Relaxed structures from a DFT study of the gas-phase reaction CoCp(CO)2 + Si(CH3)(OSiH3)3 → Co(CH3)(CO)2 + Si(OSiH3)3(cyclo[CHCHCHCHCH]); second reactant: a molecular model of a methyl, surface modeled: a low-k organosilicate

They can include metastable forms and fragments. Learned potentials proposed many of the starting structures.

A free molecule (3 C, 1 Co, 3 H and 2 O atoms, triplet), relaxed in ωB97X-D3(BJ):
9
pbc="F F F"
Co -0.302 0.347 0.059
C 1.559 -0.339 0.171
H 1.657 -1.207 0.849
H 2.236 0.447 0.557
H 1.96 -0.655 -0.809
C -1.425 -1.042 -0.603
O -1.951 -1.965 -1.004
C -1.512 1.77 0.31
O -2.221 2.644 0.47

A free molecule (3 C, 1 Co, 3 H and 2 O atoms, singlet), relaxed in ωB97X-D3(BJ):
9
pbc="F F F"
Co 0.122 0.545 0.184
C -0.586 -0.365 -1.372
H -0.783 0.49 -2.057
H 0.111 -1.048 -1.885
H -1.54 -0.898 -1.223
C 0.73 1.754 1.423
O 1.116 2.469 2.221
C 0.362 -0.962 1.11
O 0.468 -1.987 1.599

The products' complex (8 C, 1 Co, 17 H, 5 O and 4 Si atoms, singlet), relaxed in ωB97X-D3(BJ):
35
pbc="F F F"
Co 1.077 -1.358 1.577
C -0.331 -2.761 1.368
H -0.062 -3.815 1.413
C -0.354 -1.92 0.221
H -0.136 -2.28 -0.787
C -1.244 -0.715 0.515
H -2.319 -0.979 0.415
C -0.86 -0.612 1.992
H -1.105 0.242 2.625
C -0.656 -1.92 2.485
H -0.656 -2.226 3.533
C 1.816 0.077 0.797
O 2.436 0.925 0.352
C 2.037 -1.475 3.088
O 2.679 -1.576 4.024
C 2.524 -2.519 0.818
H 3.539 -2.112 0.949
H 2.331 -2.608 -0.261
H 2.506 -3.527 1.261
Si -0.993 0.781 -0.557
O -2.404 1.1 -1.322
Si -2.97 2.433 -2.102
H -3.962 3.131 -1.247
H -3.611 2.013 -3.371
H -1.843 3.36 -2.397
O 0.15 0.529 -1.692
Si 0.255 0.211 -3.295
H -0.024 -1.228 -3.543
H -0.734 1.029 -4.046
H 1.625 0.539 -3.751
O -0.564 2.076 0.329
Si 0.281 3.477 0.179
H 1.063 3.483 -1.081
H 1.185 3.616 1.345
H -0.68 4.61 0.165

An intermediate (8 C, 1 Co, 17 H, 5 O and 4 Si atoms, singlet), relaxed in ωB97X-D3(BJ):
35
pbc="F F F"
Co 0.284 -1.22 0.963
C -1.592 0.018 3.429
H -1.517 0.579 4.362
C -1.686 0.546 2.166
H -1.728 1.605 1.903
C -1.638 -0.546 1.183
H -2.164 -0.469 0.231
C -1.619 -1.77 1.97
H -1.75 -2.783 1.59
C -1.505 -1.42 3.309
H -1.411 -2.12 4.142
C 0.98 -0.084 2.243
O 1.55 0.611 2.936
C 1.874 -1.94 0.6
O 2.862 -2.421 0.31
C -0.28 -2.363 -0.579
H -0.202 -3.389 -0.183
H 0.31 -2.337 -1.508
H -1.327 -2.166 -0.842
Si 0.415 0.207 -0.66
O -0.822 0.298 -1.734
Si -1.745 1.59 -2.169
H -0.895 2.727 -2.604
H -2.61 1.159 -3.293
H -2.592 2.023 -1.027
O 1.774 -0.035 -1.559
Si 2.011 -0.085 -3.187
H 1.456 -1.344 -3.746
H 3.473 -0.036 -3.429
H 1.358 1.073 -3.85
O 0.562 1.732 -0.047
Si 1.774 2.834 -0.202
H 2.076 3.089 -1.634
H 1.32 4.091 0.44
H 3.002 2.344 0.474
